Relaxed structures from a DFT study of As substituting for Si at the coincidence interface of tetragonal MoSi2(110) with Si-terminated 3C-SiC(111)

They can include metastable forms and reference structures, such as a clean host or a free molecule. Learned potentials proposed many of the starting structures, and made any amorphous part.

A periodic cell (AsC36Mo24Si83), relaxed in r2SCAN with the first 30 atoms held:
144
Lattice="9.0347 0 0 4.4959 7.8367 0 -0.4958 0.0552 24.0466" pbc="T T T"
Si 1.462 2.623 20.817
Si 4.448 2.596 20.824
Si 2.939 5.212 20.77
Si 4.48 7.847 20.835
Si 7.48 7.832 20.814
Si 10.461 7.825 20.773
Si 7.458 2.603 20.939
Si 5.952 5.205 20.933
Si 8.965 5.215 20.911
C 11.989 6.964 21.324
C 2.941 1.724 21.387
C 5.919 1.68 21.503
C 4.384 4.33 21.497
C 7.455 4.339 21.492
C 10.521 4.354 21.494
C 8.992 6.992 21.493
C 9.02 1.738 21.565
C 5.98 6.989 21.563
Si 11.907 6.914 23.203
Si 2.877 1.684 23.277
Si 9.576 2.962 23.502
Mo 2.838 4.301 23.549
Si 7.32 6.858 23.499
Mo 5.127 0.347 23.55
Mo 0.604 0.367 23.583
Si 7.329 1.659 23.645
Si 5.136 2.99 23.623
Si 5.071 5.556 23.643
Mo 7.377 4.29 23.733
Si 9.638 5.598 23.667
Si 2.204 0.956 1.701
Si 2.233 3.576 1.731
Si 4.48 7.506 1.703
Si 8.987 7.514 1.73
Si 6.723 0.935 1.767
Mo 4.47 2.269 1.782
Mo 8.995 2.273 1.812
Si 6.738 3.582 1.824
Si 4.433 4.886 1.766
Si 8.986 4.884 1.821
Mo 6.725 6.191 1.812
Mo 11.247 6.194 1.81
Mo 1.088 0.314 4.038
Mo 5.608 0.322 4.042
Si 3.357 1.629 4.005
Si 7.88 1.628 4.028
Si 5.586 2.921 4.019
Si 10.11 2.923 4.027
Mo 3.342 4.231 4.045
Si 5.605 5.55 4.026
Si 10.135 5.554 4.025
Si 7.84 6.843 4.024
Si 12.36 6.843 4.032
Mo 7.86 4.237 4.071
Si 2.182 0.957 6.231
Si 6.732 0.971 6.289
Mo 4.473 2.278 6.288
Mo 8.997 2.28 6.311
Si 2.212 3.605 6.288
Si 6.748 3.596 6.303
Si 4.453 4.887 6.292
Si 8.979 4.886 6.315
Mo 6.723 6.202 6.31
Mo 11.24 6.203 6.294
Si 4.467 7.509 6.304
Si 8.995 7.498 6.276
Mo 5.614 0.328 8.518
As 3.333 1.628 8.517
Si 5.654 2.97 8.541
Mo 3.327 4.241 8.523
Mo 1.071 0.318 8.571
Si 7.89 1.63 8.587
Si 10.059 2.952 8.631
Mo 7.871 4.243 8.595
Si 5.598 5.571 8.576
Si 10.139 5.561 8.608
Si 7.857 6.793 8.567
Si 12.365 6.853 8.593
Mo 4.476 2.313 10.615
Si 6.686 0.979 10.767
Si 4.465 4.898 10.763
Mo 6.713 6.212 10.789
Mo 11.252 6.206 10.756
Si 8.993 7.53 10.766
Si 2.232 0.946 10.87
Mo 9.013 2.261 10.911
Si 2.249 3.603 10.864
Si 6.699 3.6 10.872
Si 4.47 7.465 10.924
Si 8.989 4.93 10.985
Si 4.464 2.571 13.123
Si 2.914 5.231 13.2
Si 6.016 5.252 13.223
Si 7.401 7.747 13.221
Si 10.492 7.776 13.204
Si 1.407 2.604 13.255
Si 7.511 2.629 13.276
Si 8.972 5.165 13.307
Si 4.456 7.839 13.34
C 2.942 1.699 13.814
C 5.989 1.71 13.833
C 4.465 4.341 13.8
C 10.489 4.328 13.935
C 8.96 6.938 13.855
C 11.986 6.956 13.93
C 8.978 1.734 13.979
C 7.465 4.342 13.967
C 5.932 6.955 13.983
Si 2.951 1.718 15.731
Si 4.463 4.342 15.733
Si 5.981 1.725 15.754
Si 7.465 4.338 15.825
Si 10.48 4.331 15.801
Si 8.96 6.948 15.77
Si 5.95 6.954 15.839
Si 11.982 6.955 15.814
Si 8.981 1.738 15.85
C 1.465 0.866 16.44
C 4.461 0.858 16.377
C 7.474 0.86 16.445
C 2.963 3.455 16.384
C 5.957 3.463 16.425
C 4.449 6.069 16.436
C 10.464 6.078 16.413
C 8.971 3.478 16.473
C 7.465 6.079 16.453
Si 1.463 0.867 18.313
Si 4.463 0.859 18.276
Si 7.477 0.862 18.325
Si 2.957 3.465 18.279
Si 5.963 3.469 18.335
Si 4.452 6.079 18.318
Si 7.46 6.071 18.345
Si 10.462 6.079 18.298
Si 8.961 3.477 18.356
C 1.444 2.609 18.942
C 4.457 2.595 18.935
C 2.939 5.204 18.898
C 4.463 7.832 18.946
C 7.46 7.817 18.938
C 10.459 7.823 18.902
C 7.463 2.584 19.008
C 5.942 5.214 19
C 8.975 5.218 18.997

A periodic cell (AsC36Mo24Si83), relaxed in r2SCAN with the first 30 atoms held:
144
Lattice="9.0347 0 0 4.4959 7.8367 0 -0.4958 0.0552 24.0466" pbc="T T T"
Si 1.462 2.623 20.817
Si 4.448 2.596 20.824
Si 2.939 5.212 20.77
Si 4.48 7.847 20.835
Si 7.48 7.832 20.814
Si 10.461 7.825 20.773
Si 7.458 2.603 20.939
Si 5.952 5.205 20.933
Si 8.965 5.215 20.911
C 11.989 6.964 21.324
C 2.941 1.724 21.387
C 5.919 1.68 21.503
C 4.384 4.33 21.497
C 7.455 4.339 21.492
C 10.521 4.354 21.494
C 8.992 6.992 21.493
C 9.02 1.738 21.565
C 5.98 6.989 21.563
Si 11.907 6.914 23.203
Si 2.877 1.684 23.277
Si 9.576 2.962 23.502
Mo 2.838 4.301 23.549
Si 7.32 6.858 23.499
Mo 5.127 0.347 23.55
Mo 0.604 0.367 23.583
Si 7.329 1.659 23.645
Si 5.136 2.99 23.623
Si 5.071 5.556 23.643
Mo 7.377 4.29 23.733
Si 9.638 5.598 23.667
Si 2.203 0.978 1.701
Si 2.23 3.598 1.733
Si 4.478 7.528 1.709
Si 8.983 7.536 1.731
Si 6.719 0.958 1.768
Mo 4.466 2.29 1.776
Mo 8.993 2.294 1.806
Si 6.732 3.603 1.826
Si 4.431 4.908 1.766
Si 8.984 4.907 1.82
Mo 6.724 6.212 1.805
Mo 11.246 6.217 1.802
Mo 1.087 0.358 4.033
Mo 5.602 0.36 4.032
Si 3.347 1.667 4.01
Si 7.871 1.669 4.025
Si 5.577 2.96 4.02
Si 10.107 2.965 4.025
Mo 3.335 4.274 4.033
Si 5.6 5.592 4.024
Si 10.127 5.596 4.023
Si 7.837 6.887 4.022
Si 12.356 6.886 4.029
Mo 7.854 4.277 4.058
Si 2.194 1.025 6.283
Si 6.72 1.029 6.284
Mo 4.463 2.34 6.269
Mo 8.984 2.339 6.289
Si 2.207 3.652 6.284
Si 6.736 3.657 6.294
Si 4.446 4.949 6.285
Si 8.973 4.952 6.308
Mo 6.715 6.264 6.284
Mo 11.23 6.261 6.28
Si 4.459 7.571 6.293
Si 8.977 7.569 6.287
Mo 5.598 0.403 8.509
Si 3.32 1.707 8.508
Si 5.603 3.02 8.513
Mo 3.324 4.329 8.508
Mo 7.855 4.333 8.548
Si 5.604 5.645 8.536
Mo 1.063 0.397 8.55
Si 7.863 1.722 8.561
Si 10.088 3.011 8.581
Si 10.116 5.635 8.608
Si 7.833 6.925 8.571
Si 12.344 6.937 8.582
Mo 4.456 2.4 10.605
Si 2.21 1.062 10.779
Si 6.692 1.069 10.753
Mo 8.985 2.4 10.808
Si 2.168 3.641 10.805
Si 6.758 3.639 10.826
As 4.443 4.979 10.792
Mo 6.71 6.299 10.795
Mo 11.229 6.293 10.761
Si 8.968 7.642 10.787
Si 8.971 5.035 10.966
Si 4.445 7.685 10.985
Si 4.46 2.529 13.128
Si 1.377 2.533 13.226
Si 2.901 5.179 13.232
Si 6.028 5.2 13.247
Si 7.402 7.69 13.214
Si 10.488 7.723 13.215
Si 7.539 2.562 13.255
Si 8.97 5.137 13.309
Si 4.454 7.755 13.363
C 2.933 1.65 13.797
C 5.992 1.667 13.821
C 4.464 4.299 13.81
C 10.474 4.267 13.923
C 8.958 6.898 13.882
C 8.978 1.655 13.995
C 7.477 4.282 13.96
C 5.942 6.896 14.008
C 11.974 6.896 13.958
Si 2.947 1.681 15.72
Si 5.981 1.69 15.748
Si 4.463 4.308 15.741
Si 7.469 4.298 15.823
Si 10.474 4.29 15.797
Si 8.959 6.914 15.78
Si 11.975 6.913 15.832
Si 8.981 1.691 15.852
Si 5.956 6.914 15.854
C 1.468 0.829 16.448
C 4.46 0.829 16.377
C 2.96 3.42 16.382
C 5.959 3.43 16.425
C 4.449 6.035 16.448
C 10.458 6.037 16.424
C 7.469 0.824 16.452
C 8.97 3.436 16.475
C 7.468 6.038 16.465
Si 1.465 0.846 18.315
Si 4.462 0.842 18.274
Si 7.475 0.841 18.327
Si 2.955 3.445 18.277
Si 5.963 3.449 18.334
Si 4.452 6.059 18.324
Si 10.459 6.056 18.302
Si 8.961 3.455 18.356
Si 7.462 6.048 18.35
C 1.444 2.59 18.945
C 4.456 2.578 18.936
C 2.938 5.186 18.903
C 4.463 7.816 18.95
C 7.462 7.798 18.941
C 10.456 7.804 18.904
C 7.462 2.566 19.011
C 5.941 5.196 19.005
C 8.974 5.197 19.003

A slab (AsC36Mo24Si83, net moment 1.8 μB), relaxed in r2SCAN with the first 30 atoms held:
144
Lattice="9.0347 0 0 4.4959 7.8367 0 0 0 34.61" pbc="T T F"
Si 11.976 5.209 14.015
Si 10.463 7.821 14.015
Si 9.02 0.008 14.079
Si 4.449 2.593 14.068
Si 10.499 2.619 14.06
Si 7.482 7.828 14.06
Si 7.46 2.6 14.18
Si 5.953 5.201 14.18
Si 8.967 5.21 14.155
C 2.943 1.721 14.632
C 11.991 6.961 14.568
C 5.921 1.676 14.744
C 4.386 4.327 14.744
C 7.457 4.336 14.736
C 10.523 4.35 14.737
C 8.995 6.988 14.737
C 9.022 1.736 14.808
C 5.981 6.987 14.808
Si 11.908 6.913 16.448
Si 2.877 1.683 16.521
Si 9.576 2.962 16.745
Si 7.32 6.857 16.745
Mo 5.128 0.347 16.794
Mo 0.604 0.366 16.828
Mo 2.838 4.3 16.794
Si 7.329 1.659 16.888
Si 5.136 2.991 16.867
Si 5.072 5.556 16.888
Si 9.637 5.598 16.912
Mo 7.377 4.289 16.978
As 10.479 4.348 4.599
Si 4.472 2.602 6.471
Si 7.467 2.599 6.481
Si 10.482 2.746 6.513
Si 9.096 5.138 6.52
Si 11.857 5.139 6.528
Si 5.96 5.218 6.487
Si 7.451 7.82 6.477
Si 10.47 7.832 6.487
Si 13.487 7.823 6.482
C 2.94 1.75 7.054
C 5.969 1.731 7.122
C 8.998 1.75 7.072
C 4.43 4.347 7.081
C 7.491 4.347 7.078
C 8.97 6.927 7.068
C 11.97 6.928 7.076
C 5.955 6.954 7.12
C 10.473 4.336 7.433
Si 2.953 1.74 8.986
Si 5.971 1.732 9.017
Si 8.985 1.743 9.007
Si 4.448 4.341 9.013
Si 7.475 4.339 9.015
Si 8.966 6.942 9.004
Si 11.972 6.945 9.009
Si 5.957 6.953 9.018
Si 10.473 4.337 9.199
C 1.457 0.864 9.633
C 4.455 0.857 9.616
C 7.484 0.858 9.632
C 4.451 6.084 9.646
C 2.973 3.451 9.695
C 5.966 3.476 9.652
C 8.943 3.457 9.726
C 7.461 6.075 9.659
C 10.466 6.107 9.695
Si 1.46 0.865 11.532
Si 4.462 0.858 11.521
Si 7.484 0.86 11.544
Si 4.453 6.086 11.548
Si 2.965 3.461 11.559
Si 5.969 3.475 11.577
Si 8.946 3.465 11.605
Si 7.459 6.068 11.572
Si 10.465 6.095 11.562
C 11.978 5.21 12.144
C 10.464 7.835 12.144
C 4.467 2.592 12.183
C 7.458 2.576 12.248
C 10.474 2.603 12.181
C 5.941 5.217 12.233
C 8.973 5.216 12.232
C 7.456 7.815 12.168
C 13.498 7.835 12.175
Si 1.711 1.007 19
Si 10.774 3.626 19.029
Si 8.492 7.565 19.029
Si 13.021 7.558 19.005
Si 6.228 0.986 19.065
Mo 3.975 2.319 19.072
Mo 8.501 2.323 19.102
Si 6.24 3.631 19.121
Si 3.94 4.936 19.065
Si 8.493 4.935 19.118
Mo 6.231 6.242 19.102
Mo 10.753 6.244 19.1
Mo 0.6 0.363 21.335
Mo 5.115 0.364 21.337
Si 2.86 1.673 21.313
Si 7.384 1.675 21.326
Si 5.09 2.964 21.325
Si 9.62 2.969 21.329
Mo 2.847 4.281 21.337
Si 5.113 5.596 21.326
Si 9.64 5.599 21.321
Si 7.349 6.891 21.329
Si 11.869 6.891 21.333
Mo 7.365 4.282 21.355
Si 1.718 1.011 23.588
Si 6.24 1.012 23.587
Mo 3.976 2.319 23.578
Mo 8.505 2.316 23.588
Si 6.247 3.635 23.614
Si 10.755 3.63 23.6
Si 3.969 4.933 23.587
Si 8.489 4.933 23.593
Mo 6.227 6.249 23.588
Mo 10.744 6.239 23.6
Si 8.487 7.547 23.6
Si 13.011 7.552 23.596
Mo 0.598 0.362 25.838
Mo 5.117 0.371 25.824
Si 5.103 2.972 25.845
Mo 2.854 4.278 25.824
Mo 7.34 4.267 25.794
Si 2.858 1.671 25.851
Si 7.391 1.679 25.881
Si 9.598 2.999 25.908
Si 5.12 5.6 25.881
Si 9.616 5.585 25.917
Si 7.364 6.857 25.908
Si 11.849 6.879 25.883
Mo 4.002 2.334 27.982
Si 6.255 3.639 28.044
Mo 10.735 6.233 28.045
Si 1.754 1.032 28.082
Si 6.21 1.021 28.084
Mo 8.523 2.308 28.056
Si 10.811 3.612 28.121
Si 3.962 4.903 28.084
Mo 6.229 6.268 28.056
Si 8.499 7.604 28.121
Si 13.011 7.552 28.07

A slab (AsC36Mo24Si83, net moment 8.6 μB), relaxed in r2SCAN with the first 30 atoms held:
144
Lattice="9.0347 0 0 4.4959 7.8367 0 0 0 34.61" pbc="T T F"
Si 11.976 5.209 14.015
Si 10.463 7.821 14.015
Si 9.02 0.008 14.079
Si 4.449 2.593 14.068
Si 10.499 2.619 14.06
Si 7.482 7.828 14.06
Si 7.46 2.6 14.18
Si 5.953 5.201 14.18
Si 8.967 5.21 14.155
C 2.943 1.721 14.632
C 11.991 6.961 14.568
C 5.921 1.676 14.744
C 4.386 4.327 14.744
C 7.457 4.336 14.736
C 10.523 4.35 14.737
C 8.995 6.988 14.737
C 9.022 1.736 14.808
C 5.981 6.987 14.808
Si 11.908 6.913 16.448
Si 2.877 1.683 16.521
Si 9.576 2.962 16.745
Si 7.32 6.857 16.745
Mo 5.128 0.347 16.794
Mo 0.604 0.366 16.828
Mo 2.838 4.3 16.794
Si 7.329 1.659 16.888
Si 5.136 2.991 16.867
Si 5.072 5.556 16.888
Si 9.637 5.598 16.912
Mo 7.377 4.289 16.978
Si 4.469 2.605 6.505
Si 7.475 2.604 6.509
Si 10.484 2.603 6.497
Si 5.964 5.213 6.509
Si 8.971 5.212 6.506
Si 11.987 5.212 6.515
Si 7.46 7.823 6.497
Si 10.472 7.828 6.515
Si 13.486 7.827 6.512
C 2.959 1.73 7.111
C 5.972 1.733 7.138
C 8.983 1.733 7.132
C 4.46 4.343 7.138
C 7.469 4.342 7.14
C 10.478 4.34 7.129
C 5.958 6.954 7.132
C 8.964 6.954 7.129
C 11.98 6.955 7.132
Si 2.958 1.73 9.01
Si 5.972 1.734 9.038
Si 8.982 1.734 9.032
Si 4.462 4.342 9.038
Si 7.467 4.341 9.04
Si 10.474 4.338 9.028
Si 5.959 6.953 9.032
Si 8.961 6.951 9.028
Si 11.979 6.955 9.033
C 4.46 0.86 9.647
C 2.951 3.466 9.647
C 10.468 6.08 9.649
C 1.459 0.862 9.651
C 7.481 0.861 9.663
C 5.968 3.473 9.685
C 8.97 3.472 9.678
C 4.455 6.086 9.663
C 7.46 6.077 9.678
Si 1.461 0.863 11.542
Si 4.463 0.858 11.535
Si 2.951 3.469 11.535
Si 10.466 6.078 11.539
Si 7.483 0.861 11.558
Si 5.969 3.474 11.591
Si 8.961 3.473 11.582
Si 4.456 6.087 11.558
Si 7.458 6.069 11.582
C 11.978 5.209 12.14
C 10.464 7.822 12.14
C 4.457 2.598 12.178
C 7.468 2.582 12.243
C 10.475 2.604 12.176
C 5.941 5.217 12.242
C 8.975 5.215 12.227
C 7.457 7.815 12.176
C 13.498 7.835 12.183
Si 1.709 1.005 18.998
Si 10.773 3.625 19.027
Si 8.491 7.564 19.027
Si 13.021 7.557 19.002
Si 6.226 0.984 19.063
Mo 3.975 2.318 19.075
Mo 8.499 2.321 19.105
Si 6.241 3.63 19.121
Si 3.938 4.934 19.063
Si 8.49 4.933 19.117
Mo 6.229 6.24 19.105
Mo 10.751 6.242 19.103
Mo 0.598 0.361 21.342
Mo 5.112 0.362 21.341
Si 2.859 1.671 21.31
Si 7.382 1.671 21.322
Si 5.088 2.961 21.325
Si 9.618 2.966 21.326
Mo 2.845 4.276 21.341
Si 5.111 5.593 21.322
Si 9.637 5.596 21.321
Si 7.346 6.888 21.326
Si 11.868 6.888 21.327
Mo 7.362 4.279 21.364
Si 1.716 1.008 23.585
Si 6.236 1.009 23.583
Mo 3.978 2.318 23.596
Mo 8.495 2.324 23.6
Si 6.243 3.63 23.61
Si 10.756 3.628 23.591
Si 3.967 4.928 23.583
Si 8.483 4.927 23.604
Mo 6.231 6.233 23.6
Mo 10.745 6.237 23.598
Si 8.488 7.545 23.591
Si 13.007 7.547 23.589
Mo 0.595 0.357 25.824
Mo 5.113 0.36 25.828
Mo 2.845 4.275 25.828
Si 2.859 1.669 25.87
Si 7.386 1.669 25.872
Si 5.084 2.958 25.854
Si 9.608 2.961 25.886
Mo 7.37 4.281 25.888
Si 5.112 5.596 25.872
Si 9.632 5.591 25.88
Si 7.339 6.88 25.886
Si 11.854 6.878 25.861
Mo 3.982 2.319 28.023
Mo 8.496 2.271 28.032
Mo 10.738 6.232 28.022
Mo 6.187 6.258 28.032
Si 1.673 0.982 28.104
Si 6.231 0.971 28.093
Si 6.172 3.587 28.063
Si 10.832 3.603 28.104
Si 3.932 4.941 28.093
Si 12.991 7.537 28.082
Si 8.505 7.622 28.104
As 8.389 4.872 28.501
